Relaxed structures: amorphous SiO2/HfO2 with an oxide layer of 75% Th and 25% Zr

Each slab has the added oxide between SiO2 below and HfO2 above. Learned potentials melted, quenched and relaxed it. DFT then relaxed only its middle, for up to 12 steps.

A slab (Hf24O112Si24Th6Zr2), relaxed in r2SCAN:
168
Lattice="10.5 0 0 0 10.5 0 0 0 30" pbc="T T F"
O 8.393 4.509 5.343
O 8.244 7.063 5.333
O 7.973 9.884 5.417
O 0.347 5.81 5.554
O 7.394 2.097 5.685
O 5.726 4.216 5.818
O 3.001 4.612 5.847
Si 9.213 5.822 5.869
O 9.852 1.128 6.021
Si 7.237 3.66 6.121
Si 8.248 0.815 6.193
Si 8.273 8.459 6.174
O 0.649 3.451 6.264
Si 1.443 4.853 6.357
O 4.195 2.248 6.454
Si 4.308 3.884 6.541
O 9.821 8.393 6.611
Si 0.405 1.994 6.901
O 1.873 1.411 7.152
O 1.326 9.439 7.421
Si 3.43 1.327 7.542
O 9.158 5.789 7.496
O 7.431 8.527 7.59
O 3.8 10.243 7.646
O 7.784 0.582 7.747
O 7.485 3.846 7.734
O 1.698 5.361 7.888
Si 0.031 8.687 8.014
O 4.382 4.26 8.145
O 3.086 7.684 8.208
O 10.147 2.132 8.297
Si 2.68 9.255 8.269
Si 8.338 4.94 8.592
Si 7.905 9.722 8.628
Si 1.965 6.646 8.827
O 0.535 7.417 8.884
O 3.798 1.893 9.014
O 9.495 9.501 8.958
Si 4.494 3.277 9.454
O 9.443 4.27 9.567
Si 10.341 2.94 9.674
O 7.4 5.734 9.662
O 2.317 9.642 9.789
O 1.355 3.453 9.898
O 5.934 2.891 10.07
O 7.253 9.831 10.092
O 2.124 6.049 10.31
O 3.71 4.004 10.682
O 9.926 1.994 10.877
Si 2.184 4.453 10.851
Si 7.213 5.791 11.325
O 4.284 8.822 11.265
Si 2.817 9.551 11.343
O 8.934 8.278 11.493
O 6.226 7.057 11.607
Si 7.927 9.504 11.569
Si 6.196 3.012 11.691
O 2.967 0.596 11.839
O 6.29 4.596 11.931
Th 0.099 6.906 11.881
O 8.671 5.732 12.018
O 7.625 2.41 12.091
Si 9.081 1.731 12.219
O 1.782 8.629 12.173
O 8.804 0.15 12.278
O 1.512 4.694 12.268
Si 5.375 8.234 12.308
O 5.045 2.189 12.468
O 6.592 9.374 12.539
Si 3.692 1.476 13.021
O 9.832 2.255 13.528
O 2.631 2.579 13.606
O 1.021 6.61 13.823
O 4.734 8.118 13.777
O 3.99 0.429 14.212
Hf 2.05 4.817 14.355
O 4.07 4.821 14.433
O 0.784 10.194 14.511
O 6.486 3.474 14.774
Zr 1.339 1.63 14.96
Th 2.218 8.298 14.967
Th 5.954 9.928 15.016
O 7.795 0.667 15.24
O 8.331 8.355 15.218
O 0.707 3.706 15.33
Th 8.616 3.088 15.355
Si 5.305 4.393 15.371
Hf 9.532 9.914 15.637
O 10.065 1.441 16.035
O 8.917 5.34 16.029
O 1.989 5.93 16.036
O 6.033 5.691 16.135
O 0.49 8.481 16.395
Hf 7.767 6.941 16.554
O 6.21 8.317 16.62
O 3.469 8.767 16.626
O 1.962 1.571 16.744
O 4.742 3.683 16.757
O 5.067 0.283 16.894
Th 0.304 5.234 17.48
O 9.478 10.143 17.619
O 9.323 3.186 17.705
Hf 0.233 1.571 17.97
O 9.243 7.24 18.008
Zr 4.897 8.861 18.01
Hf 5.373 5.203 18.117
Th 5.33 1.905 18.364
Hf 0.254 8.731 18.424
O 6.879 6.55 18.527
O 6.795 3.78 18.572
O 1.397 6.982 18.632
O 1.236 3.378 18.712
O 4.237 6.816 18.664
O 1.361 10.445 18.713
O 6.38 10.118 18.879
O 4.161 4.087 19.302
O 9.272 1.376 19.553
Hf 8.424 3.232 19.686
O 9.327 5.083 19.712
O 3.662 1.537 19.767
O 3.836 9.029 19.834
Hf 8.264 6.968 19.945
Hf 2.813 7.158 20.017
O 9.418 8.933 20.066
Hf 2.528 3.354 20.241
Hf 7.761 10.387 20.19
O 6.795 1.778 20.255
Hf 2.47 10.482 20.365
O 1.411 8.665 20.568
O 1.386 1.625 20.848
O 2.025 5.401 20.805
O 7.129 8.447 20.973
O 7.273 5.874 21.427
O 9.646 6.967 21.669
O 9.119 2.987 21.784
O 3.966 3.418 21.948
Hf 10.391 8.948 22.022
O 3.983 0.038 22.108
O 6.597 0.036 22.057
O 9.304 0.141 22.085
O 6.494 3.483 22.066
O 4.033 6.888 22.072
O 1.212 3.51 22.291
Hf 0.542 5.507 22.273
Hf 5.473 1.764 22.443
Hf 5.579 5.298 22.473
Hf 0.141 1.709 22.55
O 1.284 10.352 22.615
O 1.305 7.455 22.821
Hf 5.38 8.977 22.786
Hf 8.155 6.719 23.145
O 6.179 7.246 23.275
Hf 8.066 3.411 23.469
O 9.458 5.144 23.481
Hf 7.934 0.098 23.622
Hf 2.76 3.513 23.593
O 8.894 8.619 23.584
Hf 3 6.86 23.73
Hf 2.859 0.234 23.754
O 4.106 1.835 23.984
O 6.827 1.85 23.952
O 4.185 5.126 23.992
O 7.028 5.085 23.971
O 1.73 5.269 24.034
O 9.302 1.768 24.103
O 1.629 1.843 24.156
O 3.561 8.815 24.179
O 6.317 9.655 24.361

A slab (Hf24O112Si24Th6Zr2), relaxed in r2SCAN:
168
Lattice="10.5 0 0 0 10.5 0 0 0 30" pbc="T T F"
O 4.413 2.258 5.427
O 3.94 5.146 5.477
O 2.058 3.404 5.616
O 4.41 7.723 5.731
O 5.436 10.142 5.818
O 2.868 0.084 5.888
O 1.858 6.798 5.886
O 9.622 7.086 5.935
Si 3.628 3.621 5.961
O 0.536 1.276 6.124
O 7.02 7.79 6.093
Si 4.308 0.776 6.176
Si 3.434 6.524 6.213
O 0.703 9.109 6.305
Si 5.616 8.594 6.382
Si 0.883 2.815 6.545
O 10.113 3.799 6.456
O 7.891 5.193 6.566
Si 0.564 7.515 6.563
Si 1.424 10.497 6.624
Si 8.194 6.815 6.686
Si 8.693 3.921 7.23
O 8.135 2.381 7.278
O 3.928 3.719 7.55
O 4.317 1.161 7.767
O 3.536 6.479 7.823
O 5.439 8.671 7.999
O 1.507 2.741 8.061
O 1.609 0.13 8.246
O 0.491 7.145 8.159
O 6.822 0.281 8.295
O 8.406 7.182 8.267
Si 4.563 2.6 8.504
Si 7.302 1.797 8.562
O 6.127 2.892 8.602
O 8.848 4.271 8.79
Si 1.221 1.483 9.048
Si 6.03 9.64 9.149
Si 9.74 7.282 9.206
O 10.148 1.505 9.338
Si 3.725 5.927 9.335
O 5.231 5.987 9.803
O 3.976 2.933 9.941
O 9.771 8.756 9.892
O 7.79 1.796 10.096
O 7.011 8.848 10.126
O 4.796 10.161 10.079
Si 9.021 4.728 10.313
O 9.933 6.073 10.267
O 2.634 5.587 10.417
O 1.963 1.546 10.472
Si 9.288 1.832 10.666
O 7.605 5.26 10.766
Si 3.199 2.314 11.214
O 9.534 3.391 11.153
Si 6.132 5.693 11.212
Si 9.746 9.385 11.4
O 9.486 0.532 11.631
Si 6.94 8.594 11.736
Si 4.541 10.229 11.705
O 4.168 1.288 12.006
O 6.283 7.14 11.974
O 0.696 9.109 11.974
O 5.55 4.582 12.124
O 2.708 3.486 12.208
Si 2.379 5.187 12.207
O 8.502 8.653 12.159
O 3.316 9.309 12.201
O 5.948 9.727 12.367
O 0.869 5.347 12.66
O 3.49 5.935 13.03
Si 1.896 9.576 12.994
O 1.744 0.644 13.3
O 0.394 2.785 14.103
O 5.781 2.956 14.289
O 1.603 8.742 14.316
Th 5.294 5.083 14.365
Zr 2.352 2.313 14.513
Th 9.854 4.785 14.466
O 7.766 5.698 14.581
O 8.228 9.645 14.654
Th 9.904 0.671 14.868
O 8.366 2.056 15.331
O 3.033 4.037 15.294
O 5.623 7.132 15.44
O 10.136 6.864 15.531
O 3.917 1.383 15.64
Th 7.915 7.867 15.791
O 1.399 1.325 16
Th 6.241 1.869 16.006
Zr 1.198 8.013 16.163
O 10.323 4.196 16.517
O 2.805 6.716 16.486
O 10.162 9.505 16.522
O 2.947 9.324 16.599
O 6.075 9.353 16.746
O 5.565 3.989 16.791
Hf 4.448 7.968 16.843
Hf 2.891 0.706 17.245
Th 3.046 4.609 17.531
O 7.976 3.238 18.137
O 4.97 6.289 18.117
O 4.952 1.017 18.152
O 0.914 8.048 18.244
O 8.15 8.447 18.195
Hf 9.694 4.497 18.315
O 8.087 5.819 18.257
O 8.161 0.483 18.37
O 2.377 2.502 18.37
O 1.175 0.218 18.484
Hf 6.379 4.521 18.624
O 1.114 5.309 18.572
Hf 9.941 9.628 18.617
Hf 6.43 9.784 18.71
O 4.484 8.78 18.794
O 4.433 3.886 19.229
O 10.085 2.968 19.593
Hf 1.189 1.665 19.835
Hf 8.227 1.933 19.787
Hf 0.997 6.878 19.846
Hf 4.757 2.022 19.929
Hf 8.181 7.168 19.872
Hf 4.816 7.189 19.95
O 6.563 3.098 20.123
O 9.872 8.302 20.164
O 6.551 8.383 20.184
O 9.913 0.548 20.337
O 6.392 0.628 20.34
O 9.802 5.754 20.314
O 6.427 5.853 20.337
O 2.949 6.375 20.29
O 3.025 0.925 20.428
O 1.187 1.824 22.021
O 4.689 1.822 22.019
O 8.189 1.822 22.019
O 1.187 7.075 22.029
O 4.687 7.073 22.024
O 8.193 7.071 22.027
O 1.19 4.549 22.221
O 4.689 4.548 22.22
O 8.191 4.546 22.219
O 1.19 9.797 22.218
O 4.69 9.796 22.216
O 8.194 9.795 22.219
Hf 2.94 0.411 22.504
Hf 6.443 0.409 22.503
Hf 9.941 0.411 22.506
Hf 2.939 5.663 22.512
Hf 6.441 5.66 22.51
Hf 9.94 5.662 22.513
Hf 1.189 3.075 23.607
Hf 4.689 3.072 23.605
Hf 8.19 3.072 23.605
Hf 1.19 8.327 23.611
Hf 4.691 8.325 23.608
Hf 8.192 8.325 23.61
O 2.942 1.78 23.975
O 6.44 1.78 23.973
O 9.937 1.779 23.978
O 2.939 4.221 24.035
O 6.44 4.221 24.033
O 9.94 4.22 24.035
O 2.946 7.031 23.984
O 6.438 7.032 23.979
O 9.938 7.029 23.987
O 2.939 9.473 24.031
O 6.442 9.473 24.03
O 9.943 9.472 24.035

A slab (Hf24O112Si24Th6Zr2), relaxed in r2SCAN:
168
Lattice="10.5 0 0 0 10.5 0 0 0 30" pbc="T T F"
O 0.461 9.756 5.332
O 0.655 1.933 5.437
O 9.621 7.134 5.527
O 3.019 0.403 5.764
O 9.746 4.379 5.831
Si 1.363 0.512 5.941
Si 9.87 8.713 6.025
O 8.379 9.39 6.015
Si 10.28 2.947 6.422
O 5.738 10.232 6.444
Si 9.252 5.818 6.474
Si 4.124 10.233 6.822
O 7.651 5.815 6.88
O 3.642 8.702 6.882
O 8.962 2.128 6.96
O 4.944 6.432 6.958
Si 7.14 9.61 7.072
O 2.16 6.698 7.421
O 0.056 8.493 7.478
O 1.25 0.537 7.557
Si 3.674 7.267 7.593
O 0.745 3.134 7.737
Si 6.43 6.566 7.672
O 6.796 8.162 7.736
O 10.139 5.967 7.831
Si 0.728 7.141 8.073
O 7.773 0.113 8.185
O 4.055 0.388 8.315
Si 8.644 1.46 8.412
Si 0.999 1.764 8.594
O 10.049 1.353 9.235
O 6.143 5.999 9.194
O 3.961 7.389 9.188
O 7.734 2.457 9.323
O 2.23 1.741 9.634
O 0.901 7.501 9.635
Si 3.243 0.455 9.726
Si 4.973 6.569 10.139
O 2.391 9.624 10.062
Si 1.223 8.692 10.684
Si 7.582 3.061 10.807
O 4.175 5.398 10.898
O 4.299 0.602 10.964
O 6.146 3.744 10.967
O 8.683 4.224 11.121
O 5.777 7.536 11.121
O 10.461 9.612 11.126
Si 4.896 4.286 11.844
O 7.695 1.837 11.911
O 7.572 9.364 11.932
O 0.152 5.787 12.061
O 1.694 7.919 12.057
Si 9.845 4.377 12.248
Si 6.337 8.423 12.309
O 0.153 2.99 12.371
O 4.044 3.054 12.398
Si 4.393 0.249 12.527
Zr 9.356 9.827 12.748
O 4.992 9.254 12.804
Si 0.641 7.058 12.958
O 5.35 5.03 13.236
O 3.003 0.185 13.332
O 5.499 1.088 13.419
Si 7.096 1.657 13.426
O 9.892 8.034 13.357
O 6.651 7.612 13.661
O 0.323 0.601 13.794
O 9.262 4.479 13.774
O 2.038 4.078 13.896
O 8.058 0.567 14.151
O 6.856 3.04 14.173
Zr 0.382 2.805 14.375
O 1.37 6.612 14.359
Si 1.807 0.317 14.459
Th 7.301 5.537 14.522
Th 4.384 3.215 14.617
Si 1.754 5.189 15.002
O 2.109 1.773 15.129
O 1.691 9.553 15.423
Th 5.293 8.871 15.45
O 0.673 4.465 15.941
O 5.827 4.695 15.933
O 3.167 5.138 15.854
O 9.564 2.47 15.956
O 8.88 5.937 16.17
O 6.582 7.364 16.242
O 3.704 7.568 16.336
O 8.825 9.064 16.31
O 5.294 2.24 16.478
Th 8.562 0.622 16.737
O 6.396 10.328 16.656
O 3.839 10.097 16.945
Si 3.477 6.172 17.088
Hf 8.274 7.47 17.342
Th 9.596 4.244 17.62
Th 1.831 8.927 17.568
Hf 5.898 3.898 17.768
Hf 5.052 0.791 17.924
O 0.062 0.163 18.048
O 2.2 6.417 18.041
O 7.616 2.736 18.129
O 4.526 5.523 18.148
O 7.581 5.454 18.264
O 10.228 7.78 18.271
O 4.398 2.706 18.61
O 6.891 0.442 19.209
O 0.05 2.662 19.153
O 7.248 7.859 19.185
O 3.666 8.055 19.281
O 3.652 0.451 19.505
O 0.043 5.411 19.452
O 6.083 4.101 19.898
Hf 3.455 6.056 19.945
Hf 0.091 0.499 19.995
O 1.397 9.345 20.015
Hf 7.2 5.785 20.202
Hf 0.017 7.591 20.228
Hf 7.27 2.47 20.296
O 2.511 4.194 20.312
Hf 3.568 2.39 20.388
O 9.339 9.395 20.442
Hf 7.26 9.363 20.452
Hf 0.271 3.883 20.633
O 8.594 4.087 20.573
Hf 3.543 9.327 20.704
O 8.911 1.399 20.939
O 1.73 1.537 20.947
O 5.277 6.393 20.891
O 1.854 6.824 20.948
O 5.411 1.806 21.021
O 8.836 6.758 21.003
O 5.416 9.476 21.1
O 0.115 2.834 22.566
O 3.612 2.835 22.563
O 7.114 2.836 22.563
O 0.117 8.087 22.559
O 3.615 8.086 22.561
O 7.117 8.087 22.56
O 0.114 0.307 22.759
O 3.614 0.308 22.756
O 7.116 0.31 22.757
O 0.111 5.559 22.76
O 3.615 5.559 22.759
O 7.112 5.559 22.758
Hf 1.864 1.422 23.047
Hf 5.365 1.423 23.045
Hf 8.866 1.424 23.049
Hf 1.863 6.672 23.043
Hf 5.364 6.674 23.044
Hf 8.862 6.672 23.046
Hf 0.113 4.086 24.149
Hf 3.614 4.086 24.148
Hf 7.111 4.086 24.148
Hf 0.114 9.334 24.147
Hf 3.614 9.337 24.145
Hf 7.115 9.337 24.145
O 1.864 2.791 24.52
O 5.363 2.79 24.518
O 8.865 2.792 24.52
O 1.863 8.041 24.514
O 5.366 8.042 24.515
O 8.864 8.041 24.517
O 1.863 5.232 24.571
O 5.363 5.232 24.572
O 8.86 5.232 24.574
O 1.865 10.482 24.573
O 5.364 10.482 24.57
O 8.863 10.483 24.575

A slab (Hf24O112Si24Th6Zr2), relaxed in r2SCAN:
168
Lattice="10.5 0 0 0 10.5 0 0 0 30" pbc="T T F"
O 3.448 8.718 5.357
O 0.634 7.739 5.512
O 6.03 9.548 5.487
O 8.596 8.468 5.846
O 4.009 0.845 5.953
O 7.993 0.663 6.118
Si 2.166 7.961 6.083
Si 4.506 9.771 6.068
O 9.42 3.087 6.237
O 9.349 5.873 6.329
O 2.666 6.396 6.309
Si 7.485 9.611 6.26
O 3.148 3.468 6.421
Si 9.773 7.464 6.401
O 10.472 0.589 6.503
Si 9.185 1.55 6.796
Si 3.411 1.947 7.016
Si 9.834 4.478 7.042
Si 2.521 4.906 7.017
O 0.948 4.583 7.191
O 1.863 9.152 7.197
Si 1.078 0.036 7.559
O 2.069 1.305 7.674
O 4.611 9.432 7.666
O 7.209 9.273 7.823
O 10.144 7.732 7.978
O 4.399 2.02 8.313
O 8.902 1.745 8.397
O 3.348 5.159 8.374
O 9.188 4.302 8.531
Si 5.838 8.989 8.621
O 0.243 10.16 8.899
O 5.655 7.423 9.009
Si 10.323 8.646 9.356
Si 8.687 3.042 9.451
Si 4.092 1.912 9.904
Si 2.996 4.814 9.879
O 5.929 9.923 9.914
O 7.455 3.924 10.137
O 1.46 5.203 10.139
O 3.143 3.227 10.292
O 8.978 8.625 10.289
O 3.606 0.403 10.403
O 1.021 8.196 10.382
Si 5.296 6.885 10.523
O 4.109 5.703 10.729
O 5.417 2.204 10.773
O 9.299 2.457 10.847
O 9.449 5.53 11.026
Si 4.761 9.852 11.041
O 6.67 6.234 11.072
O 4.618 8.219 11.244
Si 7.845 5.087 11.251
Si 0.489 5.242 11.48
O 8.785 0.185 11.863
Si 8.82 9.093 11.86
Si 1.109 8.092 12.027
Si 8.741 1.736 12.222
O 5.326 0.093 12.348
Si 5.587 1.703 12.314
O 1.14 6.491 12.324
O 1.008 4.032 12.395
O 7.514 8.506 12.595
O 10.194 8.656 12.65
O 7.135 2.027 12.662
O 7.861 4.619 12.766
O 2.354 8.768 12.772
Th 3.11 4.377 13.147
O 4.436 2.351 13.249
O 9.451 2.206 13.564
O 3.923 6.199 14.137
Si 6.86 8.388 14.116
O 5.272 8.75 14.241
Zr 3.351 8.265 14.518
O 5.686 4.151 14.565
O 6.943 6.86 14.609
Th 8.058 3.603 14.682
O 2.58 3.828 15.104
O 1.575 7.251 15.095
O 7.698 9.361 15.098
Zr 5.467 5.889 15.612
O 2.57 9.689 15.692
O 6.889 1.947 15.765
Th 4.657 2.494 15.786
Th 0.399 9.077 16.081
O 9.816 4.938 16.252
O 7.271 5.134 16.429
Th 1.944 5.676 16.641
O 4.104 7.105 16.64
O 4.81 0.425 16.711
O 9.323 0.089 16.9
O 4.517 4.391 16.898
Si 8.63 5.792 16.972
Th 7.072 10.416 16.969
O 8.882 7.393 17.114
O 1.214 0.22 17.549
O 0.934 7.489 17.515
Hf 3.155 0.203 17.855
O 3.277 2.278 18.251
O 5.94 2.463 18.597
O 8.575 5.409 18.612
O 5.874 8.841 18.552
O 3.04 8.852 18.601
O 3.153 5.653 18.674
Hf 10.029 0.572 18.782
O 0.615 2.393 18.828
O 5.75 5.701 18.843
Hf 4.541 3.901 18.939
O 0.579 5.416 18.862
Hf 4.429 7.369 18.911
O 8.631 2.13 19.037
Hf 9.96 7.25 19.024
O 0.107 9.129 19.22
O 8.137 10.18 19.177
Hf 9.755 3.822 19.383
O 2.947 0.364 20.013
O 8.249 7.457 20.176
Hf 1.982 2.132 20.284
Hf 6.981 2.25 20.263
Hf 7.104 5.714 20.312
Hf 1.867 9.092 20.321
Hf 6.904 9.118 20.287
Hf 1.988 5.608 20.389
O 3.103 3.833 20.454
O 3.083 7.372 20.55
O 8.257 4.005 20.69
O 6.069 0.45 20.814
O 0.521 0.545 20.777
O 5.751 3.909 20.753
O 0.573 7.241 20.784
O 5.735 7.39 20.781
O 0.574 3.906 20.89
O 1.732 2.169 22.459
O 6.982 2.159 22.46
O 1.734 5.658 22.453
O 6.984 5.661 22.457
O 1.734 9.161 22.458
O 6.985 9.155 22.459
O 9.705 2.164 22.65
O 4.459 5.659 22.65
O 9.708 5.661 22.646
O 4.458 9.158 22.65
O 4.457 2.159 22.652
O 9.71 9.164 22.652
Hf 0.323 0.414 22.942
Hf 5.573 0.408 22.943
Hf 0.325 3.913 22.94
Hf 5.574 3.91 22.942
Hf 0.325 7.41 22.938
Hf 5.577 7.408 22.943
Hf 2.988 2.16 24.041
Hf 8.239 2.161 24.043
Hf 2.989 5.658 24.038
Hf 8.242 5.659 24.04
Hf 2.99 9.157 24.04
Hf 8.24 9.159 24.041
O 1.696 0.416 24.412
O 6.945 0.409 24.413
O 1.697 3.916 24.415
O 6.948 3.913 24.413
O 1.698 7.41 24.409
O 6.949 7.41 24.416
O 4.136 0.407 24.465
O 9.386 0.412 24.468
O 4.139 3.909 24.466
O 9.389 3.911 24.465
O 4.138 7.408 24.466
O 9.39 7.409 24.462

A slab (Hf24O112Si24Th6Zr2), relaxed in r2SCAN:
168
Lattice="10.5 0 0 0 10.5 0 0 0 30" pbc="T T F"
O 0.962 0.732 5.524
O 6.463 9.793 5.47
O 8.982 10.395 5.531
O 8.366 7.775 5.708
O 3.79 0.089 5.752
O 9.45 2.54 5.772
O 7.145 3.904 5.851
Si 7.912 9.303 6.049
Si 9.97 1.032 6.131
O 9.337 5.275 6.081
O 4.889 5.607 6.154
O 4.597 8.189 6.198
Si 5.062 9.721 6.308
Si 2.286 0.317 6.388
O 4.737 3.018 6.394
Si 8.681 3.822 6.419
Si 5.747 4.28 6.586
Si 9.066 6.73 6.763
Si 4.341 6.861 7.059
O 0.046 7.358 7.093
O 1.889 9.407 7.099
O 2.49 1.681 7.261
O 2.732 6.909 7.404
Si 3.699 2.698 7.584
O 9.979 0.842 7.747
Si 1.471 7.931 7.657
O 7.829 9.237 7.683
O 5.452 10.163 7.847
O 8.748 3.639 8.039
O 8.011 6.479 8.022
O 3.157 4.156 8.124
O 6.177 4.528 8.136
O 5.326 6.929 8.369
Si 6.609 5.971 8.743
Si 6.807 9.943 8.737
O 4.516 2.015 8.803
O 0.675 4.201 8.763
O 7.637 0.795 9.148
Si 9.277 0.802 9.202
Si 9.737 3.658 9.301
O 1.237 8.157 9.258
Si 2.162 4.18 9.435
O 9.777 9.93 9.833
O 9.771 2.166 9.943
O 6.341 9.118 10.003
Si 3.909 1.801 10.317
O 2.568 2.842 10.347
O 6.974 6.061 10.303
O 9.363 7.367 10.301
Si 10.493 8.562 10.308
O 9.229 4.723 10.359
O 2.296 5.485 10.374
O 3.521 0.239 10.498
Th 4.292 8.685 10.695
Si 8.549 6.09 10.851
O 4.776 2.209 11.634
O 0.584 8.781 11.742
Si 2.165 5.988 11.956
O 3.125 7.323 12.07
O 7.894 3.356 12.477
O 8.526 5.995 12.46
O 0.701 6.246 12.512
O 5.494 8.434 12.458
O 8.324 8.695 12.823
O 2.997 4.933 12.86
Zr 6.468 2.136 13.118
O 6.606 0.159 13.231
Si 6.817 9.037 13.275
Si 8.325 4.638 13.419
Zr 10.11 7.867 13.357
Th 2.96 2.778 13.49
O 2.14 0.923 14.227
O 5.019 3.042 14.2
O 9.633 4.411 14.319
O 6.996 4.989 14.277
O 0.638 9.188 14.342
Th 3.929 7.157 14.454
O 6.528 8.266 14.685
O 3.282 9.15 14.792
O 7.335 2.303 15.004
Si 1.89 9.993 14.979
O 2.058 6.552 15.206
O 9.368 7.123 15.257
O 2.426 3.824 15.418
Hf 6.293 4.044 15.88
Th 0.364 5.203 16.058
O 4.527 5.38 16.102
Hf 7.725 7.786 16.262
O 8.569 9.822 16.299
Hf 7.687 1.132 16.585
Si 3.442 4.202 16.617
O 1.501 10.119 16.552
O 4.536 3.021 16.839
O 7.024 5.856 16.836
O 0.266 3.038 16.861
O 5.948 0.568 17.125
O 5.862 8.319 17.164
O 7.048 2.987 17.47
O 2.616 4.761 17.89
O 0.186 6.664 17.875
Th 10.386 9.533 17.868
O 8.947 1.123 18.329
O 8.487 8.104 18.274
Th 5.362 6.45 18.385
O 3.618 8.136 18.478
Hf 5.076 9.72 18.46
O 3.822 0.942 18.587
Hf 5.419 2.358 18.684
Hf 0.025 2.591 18.693
O 9.549 4.364 18.782
O 4.859 4.317 19.034
O 0.918 0.607 19.224
Si 0.281 6.636 19.473
O 6.234 0.538 19.61
O 0.791 8.231 19.723
O 6.038 8.429 19.747
O 1.675 2.966 19.818
O 7.046 6.029 19.908
Hf 3.064 4.426 20.008
O 6.919 2.876 20.085
Hf 8.17 4.404 20.142
O 1.583 5.936 20.128
Hf 7.873 7.942 20.146
Hf 2.641 1.087 20.152
Hf 8.021 1.062 20.225
Hf 2.749 7.881 20.221
O 9.51 6.399 20.531
O 4.019 6.294 20.605
O 3.603 9.725 20.623
O 8.914 9.724 20.577
O 4.038 2.614 20.656
O 9.388 2.608 20.682
O 2.836 0.966 22.311
O 8.089 0.972 22.297
O 2.837 4.455 22.317
O 8.089 4.467 22.297
O 2.839 7.953 22.31
O 8.091 7.965 22.294
O 0.114 0.967 22.506
O 5.36 0.967 22.494
O 0.115 4.466 22.509
O 5.362 4.465 22.5
O 0.117 7.968 22.501
O 5.363 7.964 22.49
Hf 4.242 2.715 22.796
Hf 9.498 2.718 22.788
Hf 4.244 6.213 22.795
Hf 9.5 6.218 22.785
Hf 4.246 9.714 22.788
Hf 9.501 9.717 22.785
Hf 1.582 0.963 23.897
Hf 6.83 0.968 23.879
Hf 1.58 4.462 23.901
Hf 6.833 4.468 23.882
Hf 1.581 7.963 23.895
Hf 6.833 7.967 23.877
O 8.121 6.221 24.248
O 8.12 9.718 24.246
O 0.429 2.715 24.326
O 2.873 2.708 24.275
O 5.681 2.717 24.316
O 8.12 2.721 24.254
O 0.429 6.218 24.322
O 2.872 6.212 24.27
O 5.682 6.221 24.316
O 0.43 9.715 24.323
O 2.873 9.709 24.258
O 5.682 9.717 24.309
